Relaxed structures: F-43m GaP(111)B on P41212 TeO2(110)

8 cells of GaP(111)B on 2 of TeO2(110), with [10-1] along [001]; the film is strained by +1.5% and −1.1% in the plane and +0.0% along its normal. The learned potential PET-MAD placed the film on the substrate, for up to three pairs of terminations. DFT then relaxed up to 6 Å on each side of the interface, with the rest of the substrate held and the rest of the film rigid, and the same atoms of each slab alone.

The interface (64 Ga, 96 O, 64 P and 48 Te atoms), relaxed in r2SCAN+rVV10:
272
Lattice="0 7.6001 0 -13.5083 0 0 0 0 60.48" pbc="T T F"
O -8.369 2.938 7.656
O -1.615 2.938 7.656
Te -9.871 2.231 8.352
Te -3.117 2.231 8.352
Te -7.262 7.58 8.461
Te -0.508 7.58 8.461
O -9.163 0.399 8.658
O -2.409 0.399 8.658
O -7.305 6.059 9.528
O -0.55 6.059 9.528
O -13.187 1.213 9.579
O -6.433 1.213 9.579
O -9.71 2.478 10.261
O -2.956 2.478 10.261
O -10.588 5.314 10.365
O -3.834 5.314 10.365
O -12.237 3.252 11.134
O -5.483 3.252 11.134
O -8.152 4.215 11.387
O -1.398 4.215 11.387
Te -10.238 3.938 11.512
Te -3.483 3.938 11.512
Te -6.966 5.653 11.609
Te -0.212 5.653 11.609
Te -13.419 1.886 11.652
Te -6.665 1.886 11.652
Te -10.203 7.555 11.782
Te -3.449 7.555 11.782
O -8.158 7.076 12.011
O -1.403 7.076 12.011
O -12.25 0.441 12.082
O -5.496 0.441 12.082
O -9.763 1.356 13.001
O -3.009 1.356 13.001
O -10.59 6.146 12.999
O -3.836 6.146 12.999
O -13.097 2.395 13.666
O -6.343 2.395 13.666
O -7.132 5.246 13.709
O -0.378 5.246 13.709
O -8.795 3.311 14.623
O -2.041 3.311 14.623
O -11.467 4.289 14.623
O -4.713 4.289 14.623
Te -6.754 3.8 14.876
Te 0 3.8 14.876
Te -9.977 1.9 15.03
Te -3.223 1.9 15.03
Te -10.286 5.7 15.03
Te -3.531 5.7 15.03
Te -6.754 0 15.185
Te 0 0 15.185
O -8.795 0.489 15.438
O -2.041 0.489 15.438
O -11.467 7.111 15.438
O -4.713 7.111 15.438
O -13.101 1.411 16.366
O -6.347 1.411 16.366
O -7.161 6.189 16.366
O -0.407 6.189 16.366
O -9.724 2.389 17.072
O -2.97 2.389 17.072
O -10.539 5.211 17.072
O -3.784 5.211 17.072
O -12.172 3.311 18
O -5.418 3.311 18
O -8.09 4.289 18
O -1.336 4.289 18
Te -10.131 3.8 18.253
Te -3.377 3.8 18.253
Te -13.354 1.9 18.407
Te -6.6 1.9 18.407
Te -6.909 5.7 18.407
Te -0.154 5.7 18.407
Te -10.131 0 18.562
Te -3.377 0 18.562
O -12.172 0.489 18.815
O -5.418 0.489 18.815
O -8.09 7.111 18.815
O -1.336 7.111 18.815
O -9.724 1.411 19.743
O -2.97 1.411 19.743
O -10.539 6.189 19.743
O -3.784 6.189 19.743
O -13.101 2.389 20.449
O -6.347 2.389 20.449
O -7.161 5.211 20.449
O -0.407 5.211 20.449
O -8.795 3.311 21.377
O -2.041 3.311 21.377
O -11.467 4.289 21.377
O -4.713 4.289 21.377
Te -6.754 3.8 21.63
Te 0 3.8 21.63
Te -9.977 1.9 21.784
Te -3.223 1.9 21.784
Te -10.286 5.7 21.784
Te -3.531 5.7 21.784
Te -6.754 0 21.939
Te 0 0 21.939
O -8.795 0.489 22.192
O -2.041 0.489 22.192
O -11.467 7.111 22.192
O -4.713 7.111 22.192
O -13.142 1.522 23.079
O -7.11 6.2 23.141
O -6.383 1.438 23.154
O -0.363 6.316 23.248
O -9.769 2.361 23.785
O -2.957 2.396 23.816
O -10.615 5.109 23.765
O -3.89 5.171 23.784
O -8.098 4.271 24.538
O -1.381 4.41 24.591
O -5.43 3.228 24.926
O -12.204 3.265 24.968
Te -10.075 3.785 25.01
Te -3.313 3.849 24.998
Te -13.326 1.778 25.059
Te -6.584 1.775 25.136
Te -10.004 0.091 25.228
Te -6.899 5.594 25.175
O -12.137 0.391 25.34
Te -0.154 5.669 25.314
Te -3.307 0.037 25.483
O -5.37 0.376 25.474
O -7.985 7.053 25.618
O -1.253 7.116 25.841
O -3.666 5.986 26.29
O -10.442 6.139 26.273
O -9.736 1.409 26.447
O -3.282 1.127 27.042
O -7.448 4.64 27.077
O -0.697 4.616 27.129
O -6.26 2.085 27.546
O -13.33 2.011 27.703
O -4.544 4.119 27.75
O -11.35 4.208 27.665
O -12.28 6.846 28.013
Ga -4.756 1.137 28.245
O -5.17 6.93 28.238
Te -10.649 5.894 28.279
Te -6.502 3.797 28.443
Te -13.19 3.773 28.465
Te -3.743 5.692 28.464
Ga -13.018 0.621 28.974
P -8.219 7.336 30.423
P -1.281 7.46 30.549
P -4.779 1.651 30.575
P -8.239 3.493 30.568
P -11.663 1.545 30.729
P -1.456 3.561 30.651
P -11.539 5.448 30.775
P -4.772 5.439 30.812
Ga -7.115 1.552 31.373
Ga -10.441 3.491 31.396
Ga -7.2 5.493 31.418
Ga -3.596 7.403 31.444
Ga -3.632 3.519 31.502
Ga -0.318 5.486 31.468
Ga -10.303 7.333 31.528
Ga -0.329 1.726 31.665
P -7.005 1.637 33.762
P -10.392 3.509 33.785
P -3.653 3.527 33.848
P -7.019 5.432 33.788
P -0.265 5.461 33.823
P -3.612 7.357 33.804
P -10.385 7.342 33.867
P -0.279 1.668 33.957
Ga -9.227 1.637 34.609
Ga -2.515 1.649 34.646
Ga -5.895 3.532 34.6
Ga -12.607 3.574 34.619
Ga -9.25 5.421 34.6
Ga -2.494 5.438 34.606
Ga -12.619 7.345 34.622
Ga -5.882 7.34 34.583
P -9.242 1.645 36.968
P -2.488 1.645 36.968
P -12.619 3.545 36.968
P -5.865 3.545 36.968
P -9.242 5.445 36.968
P -2.488 5.445 36.968
P -12.619 7.345 36.968
P -5.865 7.345 36.968
Ga -11.48 1.645 37.751
Ga -4.726 1.645 37.751
Ga -8.103 3.545 37.751
Ga -1.349 3.545 37.751
Ga -11.48 5.446 37.751
Ga -4.726 5.446 37.751
Ga -8.103 7.346 37.751
Ga -1.349 7.346 37.751
P -11.493 1.645 40.106
P -4.739 1.645 40.106
P -8.116 3.545 40.106
P -1.362 3.545 40.106
P -11.493 5.445 40.106
P -4.739 5.445 40.106
P -8.116 7.345 40.106
P -1.362 7.345 40.106
Ga -6.977 1.645 40.888
Ga -0.223 1.645 40.888
Ga -10.354 3.545 40.888
Ga -3.6 3.545 40.888
Ga -6.977 5.446 40.888
Ga -0.223 5.446 40.888
Ga -10.354 7.346 40.888
Ga -3.6 7.346 40.888
P -6.991 1.645 43.243
P -0.237 1.645 43.243
P -10.368 3.545 43.243
P -3.614 3.545 43.243
P -6.991 5.445 43.243
P -0.237 5.445 43.243
P -10.368 7.345 43.243
P -3.614 7.345 43.243
Ga -9.229 1.645 44.025
Ga -2.474 1.645 44.025
Ga -12.605 3.545 44.025
Ga -5.851 3.545 44.025
Ga -9.229 5.446 44.025
Ga -2.474 5.446 44.025
Ga -12.605 7.346 44.025
Ga -5.851 7.346 44.025
P -9.242 1.645 46.38
P -2.488 1.645 46.38
P -12.619 3.545 46.38
P -5.865 3.545 46.38
P -9.242 5.445 46.38
P -2.488 5.445 46.38
P -12.619 7.345 46.38
P -5.865 7.345 46.38
Ga -11.48 1.645 47.162
Ga -4.726 1.645 47.162
Ga -8.103 3.545 47.162
Ga -1.349 3.545 47.162
Ga -11.48 5.446 47.162
Ga -4.726 5.446 47.162
Ga -8.103 7.346 47.162
Ga -1.349 7.346 47.162
P -11.464 1.644 49.507
P -4.711 1.643 49.518
P -8.094 3.535 49.509
P -1.341 3.552 49.508
P -11.465 5.443 49.518
P -4.71 5.444 49.507
P -1.34 7.335 49.509
P -8.095 7.352 49.508
Ga -0.198 1.645 50.244
Ga -6.952 5.445 50.244
Ga -6.953 1.643 50.326
Ga -10.321 3.536 50.326
Ga -3.568 3.552 50.325
Ga -0.199 5.443 50.326
Ga -3.567 7.336 50.326
Ga -10.322 7.352 50.325
P -7.148 1.638 52.722
P -0.182 1.639 52.656
P -10.194 3.316 52.718
P -3.441 3.765 52.717
P -6.936 5.439 52.656
P -0.394 5.438 52.722
P -3.44 7.116 52.718
P -10.195 7.565 52.717
Ga -2.583 1.641 52.824
Ga -5.709 3.409 52.822
Ga -12.461 3.668 52.818
Ga -9.337 5.441 52.824
Ga -12.464 7.209 52.822
Ga -5.706 7.468 52.818

The strained slab of F-43m GaP(111)B alone (64 Ga and 64 P atoms), relaxed in r2SCAN+rVV10:
128
Lattice="0 7.6001 0 -13.5083 0 0 0 0 38.4" pbc="T T F"
Ga -2.56 1.654 7.558
Ga -9.315 5.453 7.557
P -11.56 1.653 8.495
P -4.805 5.453 8.495
P -4.671 1.653 8.716
P -1.492 3.45 8.732
P -8.246 3.658 8.734
P -11.426 5.453 8.717
P -8.246 7.25 8.732
P -1.492 7.458 8.733
Ga -7.033 1.654 9.146
Ga -0.279 5.454 9.146
Ga -0.134 1.654 9.568
Ga -10.5 3.417 9.578
Ga -3.745 3.689 9.578
Ga -6.887 5.454 9.568
Ga -3.746 7.218 9.578
Ga -10.499 7.489 9.578
P -7.027 1.653 11.657
P -0.272 5.453 11.656
P -0.271 1.653 11.898
P -10.411 3.546 11.904
P -3.656 3.56 11.904
P -7.026 5.453 11.898
P -3.656 7.346 11.904
P -10.41 7.36 11.904
Ga -9.231 1.653 12.613
Ga -2.509 1.653 12.626
Ga -5.901 3.529 12.615
Ga -12.655 3.578 12.615
Ga -9.263 5.453 12.626
Ga -2.476 5.453 12.613
Ga -12.655 7.329 12.615
Ga -5.901 7.377 12.615
P -9.251 1.652 14.976
P -2.497 1.652 14.976
P -12.628 3.552 14.976
P -5.874 3.552 14.976
P -9.251 5.452 14.976
P -2.497 5.452 14.976
P -12.628 7.352 14.976
P -5.874 7.352 14.976
Ga -11.489 1.652 15.758
Ga -4.735 1.652 15.758
Ga -8.112 3.552 15.758
Ga -1.358 3.552 15.758
Ga -11.489 5.452 15.758
Ga -4.735 5.452 15.758
Ga -8.112 7.352 15.758
Ga -1.358 7.352 15.758
P -11.503 1.652 18.113
P -4.748 1.652 18.113
P -8.126 3.552 18.113
P -1.372 3.552 18.113
P -11.503 5.452 18.113
P -4.748 5.452 18.113
P -8.126 7.352 18.113
P -1.372 7.352 18.113
Ga -6.986 1.652 18.896
Ga -0.232 1.652 18.896
Ga -10.363 3.552 18.896
Ga -3.609 3.552 18.896
Ga -6.986 5.452 18.896
Ga -0.232 5.452 18.896
Ga -10.363 7.352 18.896
Ga -3.609 7.352 18.896
P -7 1.652 21.251
P -0.246 1.652 21.251
P -10.377 3.552 21.251
P -3.623 3.552 21.251
P -7 5.452 21.251
P -0.246 5.452 21.251
P -10.377 7.352 21.251
P -3.623 7.352 21.251
Ga -9.238 1.652 22.033
Ga -2.484 1.652 22.033
Ga -12.615 3.552 22.033
Ga -5.861 3.552 22.033
Ga -9.238 5.452 22.033
Ga -2.484 5.452 22.033
Ga -12.615 7.352 22.033
Ga -5.861 7.352 22.033
P -9.251 1.652 24.388
P -2.497 1.652 24.388
P -12.628 3.552 24.388
P -5.874 3.552 24.388
P -9.251 5.452 24.388
P -2.497 5.452 24.388
P -12.628 7.352 24.388
P -5.874 7.352 24.388
Ga -11.489 1.652 25.17
Ga -4.735 1.652 25.17
Ga -8.112 3.552 25.17
Ga -1.358 3.552 25.17
Ga -11.489 5.452 25.17
Ga -4.735 5.452 25.17
Ga -8.112 7.352 25.17
Ga -1.358 7.352 25.17
P -4.72 1.649 27.525
P -11.473 1.651 27.515
P -8.103 3.542 27.517
P -1.35 3.559 27.516
P -11.474 5.449 27.525
P -4.719 5.451 27.515
P -1.349 7.342 27.517
P -8.104 7.359 27.516
Ga -6.962 1.65 28.333
Ga -0.207 1.651 28.252
Ga -10.33 3.542 28.334
Ga -3.577 3.559 28.333
Ga -0.208 5.45 28.333
Ga -6.961 5.451 28.252
Ga -3.576 7.342 28.334
Ga -10.331 7.359 28.333
P -7.158 1.644 30.729
P -0.191 1.645 30.663
P -10.203 3.322 30.726
P -3.45 3.772 30.725
P -6.945 5.445 30.663
P -0.403 5.444 30.729
P -3.449 7.122 30.726
P -10.204 7.572 30.725
Ga -2.592 1.647 30.831
Ga -5.718 3.416 30.829
Ga -12.47 3.675 30.826
Ga -9.346 5.447 30.831
Ga -12.473 7.216 30.829
Ga -5.716 7.475 30.826

The interface (64 Ga, 96 O, 64 P and 48 Te atoms), relaxed in r2SCAN+rVV10:
272
Lattice="0 7.6001 0 -13.5083 0 0 0 0 60.48" pbc="T T F"
O -8.707 0.999 7.644
O -1.953 0.999 7.644
Te -13.436 0.448 8.107
Te -6.682 0.448 8.107
Te -10.224 1.982 8.112
Te -3.47 1.982 8.112
O -11.292 0.449 8.376
O -4.538 0.449 8.376
O -13.38 1.951 9.22
O -6.626 1.951 9.22
O -7.098 6.646 9.245
O -0.343 6.646 9.245
O -9.777 2.397 9.923
O -3.023 2.397 9.923
O -10.597 5.323 9.986
O -3.843 5.323 9.986
O -8.072 4.394 10.731
O -1.318 4.394 10.731
O -12.178 3.455 11.073
O -5.424 3.455 11.073
Te -10.144 4.003 11.149
Te -3.39 4.003 11.149
Te -6.894 5.776 11.241
Te -0.14 5.776 11.241
Te -13.394 2.041 11.347
Te -6.64 2.041 11.347
Te -10.146 7.571 11.437
Te -3.392 7.571 11.437
O -12.237 0.549 11.516
O -5.483 0.549 11.516
O -8.149 7.1 11.798
O -1.395 7.1 11.798
O -10.64 6.176 12.646
O -3.886 6.176 12.646
O -9.803 1.386 12.662
O -3.049 1.386 12.662
O -7.152 5.154 13.281
O -0.398 5.154 13.281
O -13.082 2.323 13.421
O -6.328 2.323 13.421
O -8.795 3.311 14.287
O -2.041 3.311 14.287
O -11.467 4.289 14.287
O -4.713 4.289 14.287
Te -6.754 3.8 14.54
Te 0 3.8 14.54
Te -9.977 1.9 14.695
Te -3.223 1.9 14.695
Te -10.286 5.7 14.695
Te -3.531 5.7 14.695
Te -6.754 0 14.849
Te 0 0 14.849
O -8.795 0.489 15.102
O -2.041 0.489 15.102
O -11.467 7.111 15.102
O -4.713 7.111 15.102
O -13.101 1.411 16.03
O -6.347 1.411 16.03
O -7.161 6.189 16.03
O -0.407 6.189 16.03
O -9.724 2.389 16.736
O -2.97 2.389 16.736
O -10.539 5.211 16.736
O -3.784 5.211 16.736
O -12.172 3.311 17.665
O -5.418 3.311 17.665
O -8.09 4.289 17.665
O -1.336 4.289 17.665
Te -10.131 3.8 17.918
Te -3.377 3.8 17.918
Te -13.354 1.9 18.072
Te -6.6 1.9 18.072
Te -6.909 5.7 18.072
Te -0.154 5.7 18.072
Te -10.131 0 18.226
Te -3.377 0 18.226
O -12.172 0.489 18.479
O -5.418 0.489 18.479
O -8.09 7.111 18.479
O -1.336 7.111 18.479
O -9.724 1.411 19.408
O -2.97 1.411 19.408
O -10.539 6.189 19.408
O -3.784 6.189 19.408
O -13.101 2.389 20.113
O -6.347 2.389 20.113
O -7.161 5.211 20.113
O -0.407 5.211 20.113
O -8.795 3.311 21.042
O -2.041 3.311 21.042
O -11.467 4.289 21.042
O -4.713 4.289 21.042
Te -6.754 3.8 21.294
Te 0 3.8 21.294
Te -9.977 1.9 21.449
Te -3.223 1.9 21.449
Te -10.286 5.7 21.449
Te -3.531 5.7 21.449
Te -6.754 0 21.603
Te 0 0 21.603
O -8.795 0.489 21.856
O -2.041 0.489 21.856
O -11.467 7.111 21.856
O -4.713 7.111 21.856
O -6.312 1.372 22.827
O -7.227 6.181 22.765
O -0.384 6.15 22.753
O -13.094 1.353 22.855
O -9.701 2.339 23.469
O -3.027 2.344 23.507
O -10.538 5.143 23.488
O -3.879 5.174 23.479
O -1.388 4.292 24.233
O -12.174 3.218 24.484
O -5.436 3.291 24.612
O -8.02 4.258 24.554
Te -10.182 3.703 24.665
Te -3.365 3.799 24.657
Te -6.809 5.667 24.794
Te -0.249 5.703 24.782
Te -13.368 1.791 24.886
Te -6.68 1.889 24.89
O -1.397 7.15 25.099
Te -3.509 7.522 25.181
O -12.179 0.421 25.394
O -8.063 7.037 25.356
O -5.495 0.52 25.455
Te -10.004 7.491 25.455
O -9.678 1.553 26.081
O -3.835 5.977 26.143
O -3.029 1.116 26.596
O -0.866 5.111 26.74
O -6.503 5.257 26.781
O -6.857 2.34 26.943
O -13.31 2.384 26.945
O -11.689 4.635 27.189
O -8.921 4.117 27.523
O -10.135 6.903 27.514
Te -7.085 3.899 27.927
Te -13.359 4.001 27.88
O -4.591 3.406 27.982
Ga -3.431 1.826 28.193
Ga -10.274 5.08 28.247
O -2.116 3.271 28.301
Te -3.301 4.785 28.31
Te -11.305 0.739 28.44
P -3.564 0.843 30.381
P -6.929 6.383 30.358
P -0.157 6.396 30.47
P -0.086 2.538 30.649
P -6.943 2.643 30.65
P -10.378 4.626 30.553
P -10.345 0.698 30.706
P -3.571 4.594 30.823
Ga -5.823 0.663 31.213
Ga -9.195 2.696 31.271
Ga -2.331 6.542 31.304
Ga -2.325 2.625 31.359
Ga -12.625 4.523 31.406
Ga -5.899 4.598 31.424
Ga -9.05 6.397 31.353
Ga -12.612 0.615 31.502
P -5.782 0.741 33.639
P -2.41 2.647 33.727
P -9.182 2.652 33.676
P -9.154 6.451 33.716
P -2.419 6.495 33.692
P -12.547 0.718 33.825
P -12.544 4.54 33.756
P -5.797 4.544 33.77
Ga -8.008 0.757 34.477
Ga -1.277 0.756 34.53
Ga -11.397 2.638 34.509
Ga -4.649 2.624 34.49
Ga -8.037 4.54 34.506
Ga -1.284 4.57 34.489
Ga -11.38 6.422 34.52
Ga -4.649 6.463 34.495
P -8.014 0.748 36.863
P -1.259 0.748 36.863
P -11.39 2.648 36.863
P -4.636 2.648 36.863
P -8.014 4.548 36.863
P -1.259 4.548 36.863
P -11.39 6.448 36.863
P -4.636 6.448 36.863
Ga -10.251 0.748 37.645
Ga -3.497 0.748 37.645
Ga -6.874 2.648 37.645
Ga -0.12 2.648 37.645
Ga -10.251 4.548 37.645
Ga -3.497 4.548 37.645
Ga -6.874 6.448 37.645
Ga -0.12 6.448 37.645
P -10.265 0.748 40
P -3.511 0.748 40
P -6.888 2.648 40
P -0.134 2.648 40
P -10.265 4.548 40
P -3.511 4.548 40
P -6.888 6.448 40
P -0.134 6.448 40
Ga -12.503 0.748 40.782
Ga -5.748 0.748 40.782
Ga -9.126 2.648 40.782
Ga -2.371 2.648 40.782
Ga -12.503 4.548 40.782
Ga -5.748 4.548 40.782
Ga -9.126 6.448 40.782
Ga -2.371 6.448 40.782
P -12.516 0.748 43.137
P -5.762 0.748 43.137
P -9.139 2.648 43.137
P -2.385 2.648 43.137
P -12.516 4.548 43.137
P -5.762 4.548 43.137
P -9.139 6.448 43.137
P -2.385 6.448 43.137
Ga -8 0.748 43.919
Ga -1.246 0.748 43.919
Ga -11.377 2.648 43.919
Ga -4.623 2.648 43.919
Ga -8 4.548 43.919
Ga -1.246 4.548 43.919
Ga -11.377 6.448 43.919
Ga -4.623 6.448 43.919
P -8.014 0.748 46.274
P -1.259 0.748 46.274
P -11.39 2.648 46.274
P -4.636 2.648 46.274
P -8.014 4.548 46.274
P -1.259 4.548 46.274
P -11.39 6.448 46.274
P -4.636 6.448 46.274
Ga -10.251 0.748 47.057
Ga -3.497 0.748 47.057
Ga -6.874 2.648 47.057
Ga -0.12 2.648 47.057
Ga -10.251 4.548 47.057
Ga -3.497 4.548 47.057
Ga -6.874 6.448 47.057
Ga -0.12 6.448 47.057
P -10.235 0.747 49.401
P -3.482 0.746 49.412
P -6.866 2.638 49.404
P -0.112 2.655 49.403
P -10.236 4.546 49.412
P -3.481 4.547 49.401
P -0.112 6.438 49.404
P -6.866 6.455 49.403
Ga -12.477 0.748 50.138
Ga -5.723 4.548 50.138
Ga -5.724 0.746 50.22
Ga -9.092 2.638 50.22
Ga -2.339 2.655 50.219
Ga -12.478 4.546 50.22
Ga -2.338 6.439 50.22
Ga -9.093 6.455 50.219
P -12.461 0.742 52.55
P -5.707 4.542 52.55
P -5.92 0.741 52.616
P -8.965 2.419 52.612
P -2.213 2.868 52.612
P -12.674 4.541 52.616
P -2.211 6.219 52.612
P -8.967 6.668 52.612
Ga -1.354 0.743 52.718
Ga -4.481 2.512 52.716
Ga -11.232 2.771 52.713
Ga -8.108 4.543 52.718
Ga -11.235 6.312 52.716
Ga -4.478 6.571 52.713

The interface (64 Ga, 96 O, 64 P and 48 Te atoms), relaxed in r2SCAN+rVV10:
272
Lattice="0 7.6001 0 -13.5083 0 0 0 0 61.44" pbc="T T F"
O -8.369 2.938 6.901
O -1.615 2.938 6.901
Te -9.871 2.231 7.597
Te -3.117 2.231 7.597
Te -7.262 7.58 7.706
Te -0.508 7.58 7.706
O -9.163 0.399 7.903
O -2.409 0.399 7.903
O -13.187 1.213 8.823
O -6.433 1.213 8.823
O -7.305 6.059 8.773
O -0.55 6.059 8.773
O -9.71 2.478 9.505
O -2.956 2.478 9.505
O -10.588 5.314 9.609
O -3.834 5.314 9.609
O -12.237 3.252 10.378
O -5.483 3.252 10.378
O -8.152 4.215 10.631
O -1.398 4.215 10.631
Te -10.238 3.938 10.757
Te -3.483 3.938 10.757
Te -13.419 1.886 10.896
Te -6.665 1.886 10.896
Te -6.966 5.653 10.854
Te -0.212 5.653 10.854
Te -10.203 7.555 11.026
Te -3.449 7.555 11.026
O -12.25 0.441 11.327
O -5.496 0.441 11.327
O -8.158 7.076 11.255
O -1.403 7.076 11.255
O -9.763 1.356 12.246
O -3.009 1.356 12.246
O -10.59 6.146 12.244
O -3.836 6.146 12.244
O -13.097 2.395 12.911
O -6.343 2.395 12.911
O -7.132 5.246 12.954
O -0.378 5.246 12.954
O -8.795 3.311 13.868
O -2.041 3.311 13.868
O -11.467 4.289 13.868
O -4.713 4.289 13.868
Te -6.754 3.8 14.121
Te 0 3.8 14.121
Te -9.977 1.9 14.275
Te -3.223 1.9 14.275
Te -10.286 5.7 14.275
Te -3.531 5.7 14.275
Te -6.754 0 14.429
Te 0 0 14.429
O -8.795 0.489 14.682
O -2.041 0.489 14.682
O -11.467 7.111 14.682
O -4.713 7.111 14.682
O -13.101 1.411 15.611
O -6.347 1.411 15.611
O -7.161 6.189 15.611
O -0.407 6.189 15.611
O -9.724 2.389 16.316
O -2.97 2.389 16.316
O -10.539 5.211 16.316
O -3.784 5.211 16.316
O -12.172 3.311 17.245
O -5.418 3.311 17.245
O -8.09 4.289 17.245
O -1.336 4.289 17.245
Te -10.131 3.8 17.498
Te -3.377 3.8 17.498
Te -13.354 1.9 17.652
Te -6.6 1.9 17.652
Te -6.909 5.7 17.652
Te -0.154 5.7 17.652
Te -10.131 0 17.806
Te -3.377 0 17.806
O -12.172 0.489 18.059
O -5.418 0.489 18.059
O -8.09 7.111 18.059
O -1.336 7.111 18.059
O -9.724 1.411 18.988
O -2.97 1.411 18.988
O -10.539 6.189 18.988
O -3.784 6.189 18.988
O -13.101 2.389 19.693
O -6.347 2.389 19.693
O -7.161 5.211 19.693
O -0.407 5.211 19.693
O -8.795 3.311 20.622
O -2.041 3.311 20.622
O -11.467 4.289 20.622
O -4.713 4.289 20.622
Te -6.754 3.8 20.875
Te 0 3.8 20.875
Te -9.977 1.9 21.029
Te -3.223 1.9 21.029
Te -10.286 5.7 21.029
Te -3.531 5.7 21.029
Te -6.754 0 21.183
Te 0 0 21.183
O -8.795 0.489 21.436
O -2.041 0.489 21.436
O -11.467 7.111 21.436
O -4.713 7.111 21.436
O -13.136 1.456 22.34
O -6.364 1.391 22.358
O -7.151 6.182 22.434
O -0.421 6.239 22.43
O -9.694 2.353 23.051
O -2.894 2.393 23.059
O -10.462 5.183 23.056
O -3.765 5.207 23.056
O -12.117 3.307 23.89
O -5.386 3.284 23.916
O -8.011 4.217 23.958
Te -3.358 3.773 24.235
O -1.299 4.293 24.153
Te -10.131 3.75 24.251
Te -6.913 5.697 24.314
Te -13.299 1.916 24.414
Te -10.088 0.159 24.507
Te -6.584 1.933 24.465
Te -0.125 5.755 24.479
O -12.116 0.465 24.633
O -5.391 0.505 24.846
O -8.08 6.983 24.968
O -1.286 7.11 25.056
Te -3.404 0.086 25.27
O -9.695 1.48 25.688
O -2.928 1.764 25.745
O -10.604 6.281 25.763
O -12.746 2.406 26.384
O -6.325 2.598 26.371
O -0.07 5.129 26.546
O -8.39 4.559 26.684
O -3.815 7.165 27.162
O -5.813 5.207 27.257
Te -9.858 5.934 27.488
Te -12.861 3.8 27.616
O -10.914 4.342 27.583
Te -7.037 3.716 27.713
Te -4.069 5.507 28.122
O -11.424 6.929 28.449
P -1.339 1.46 29.696
O -4.778 6.326 29.677
P -8.211 1.379 29.793
P -4.697 3.179 29.89
P -1.354 5.135 29.857
P -8.097 5.251 30.043
P -11.487 7.052 30.061
Ga -12.72 1.449 30.712
Ga -6.161 1.682 30.831
Ga -2.429 3.235 30.783
Ga -12.654 5.054 30.814
Ga -5.821 5.072 30.765
Ga -1.905 7.146 30.822
Ga -8.937 3.282 30.913
Ga -9.238 7.149 30.872
P -12.625 1.385 33.1
P -5.866 1.376 33.133
P -2.48 3.296 33.145
P -5.829 5.244 33.123
P -2.49 7.112 33.106
P -9.277 3.299 33.199
P -12.646 5.205 33.163
P -9.263 7.108 33.199
Ga -10.427 1.391 33.946
Ga -3.609 1.413 33.919
Ga -6.995 3.325 33.916
Ga -0.251 3.282 33.934
Ga -10.426 5.215 33.941
Ga -3.597 5.196 33.922
Ga -7.03 7.098 33.938
Ga -0.265 7.113 33.938
P -10.408 1.4 36.292
P -3.654 1.4 36.292
P -7.031 3.3 36.292
P -0.277 3.3 36.292
P -10.408 5.2 36.292
P -3.654 5.2 36.292
P -7.031 7.1 36.292
P -0.277 7.1 36.292
Ga -8.17 1.401 37.074
Ga -1.416 1.401 37.074
Ga -11.547 3.301 37.074
Ga -4.793 3.301 37.074
Ga -8.17 5.201 37.074
Ga -1.416 5.201 37.074
Ga -11.547 7.101 37.074
Ga -4.793 7.101 37.074
P -8.157 1.4 39.429
P -1.403 1.4 39.429
P -11.534 3.3 39.429
P -4.779 3.3 39.429
P -8.157 5.2 39.429
P -1.403 5.2 39.429
P -11.534 7.1 39.429
P -4.779 7.1 39.429
Ga -12.673 1.401 40.211
Ga -5.919 1.401 40.211
Ga -9.296 3.301 40.211
Ga -2.542 3.301 40.211
Ga -12.673 5.201 40.211
Ga -5.919 5.201 40.211
Ga -9.296 7.101 40.211
Ga -2.542 7.101 40.211
P -12.659 1.4 42.566
P -5.905 1.4 42.566
P -9.282 3.3 42.566
P -2.528 3.3 42.566
P -12.659 5.2 42.566
P -5.905 5.2 42.566
P -9.282 7.1 42.566
P -2.528 7.1 42.566
Ga -10.422 1.401 43.348
Ga -3.667 1.401 43.348
Ga -7.045 3.301 43.348
Ga -0.29 3.301 43.348
Ga -10.422 5.201 43.348
Ga -3.667 5.201 43.348
Ga -7.045 7.101 43.348
Ga -0.29 7.101 43.348
P -10.408 1.4 45.703
P -3.654 1.4 45.703
P -7.031 3.3 45.703
P -0.277 3.3 45.703
P -10.408 5.2 45.703
P -3.654 5.2 45.703
P -7.031 7.1 45.703
P -0.277 7.1 45.703
Ga -8.17 1.401 46.486
Ga -1.416 1.401 46.486
Ga -11.547 3.301 46.486
Ga -4.793 3.301 46.486
Ga -8.17 5.201 46.486
Ga -1.416 5.201 46.486
Ga -11.547 7.101 46.486
Ga -4.793 7.101 46.486
P -8.151 1.342 48.829
P -1.395 1.457 48.83
P -11.635 3.299 48.83
P -1.397 5.142 48.829
P -8.149 5.257 48.83
P -4.881 7.099 48.83
P -4.803 3.298 48.9
P -11.557 7.098 48.9
Ga -9.332 3.3 49.227
Ga -2.577 7.1 49.227
Ga -12.691 1.375 49.744
Ga -5.938 1.423 49.743
Ga -2.594 3.299 49.741
Ga -12.692 5.223 49.743
Ga -5.937 5.175 49.744
Ga -9.348 7.099 49.741
P -9.353 3.295 51.445
P -2.598 7.095 51.445
P -12.688 1.327 52.211
P -5.93 1.467 52.212
P -2.643 3.297 52.207
P -5.934 5.128 52.211
P -12.684 5.267 52.212
P -9.397 7.097 52.207
Ga -0.342 3.298 52.39
Ga -7.096 7.098 52.39
Ga -10.291 1.697 52.849
Ga -7.481 3.296 52.833
Ga -3.537 5.497 52.849
Ga -0.727 7.096 52.833
Ga -3.531 1.093 52.853
Ga -10.285 4.893 52.853
P -9.346 3.292 54.52
P -2.592 7.093 54.52
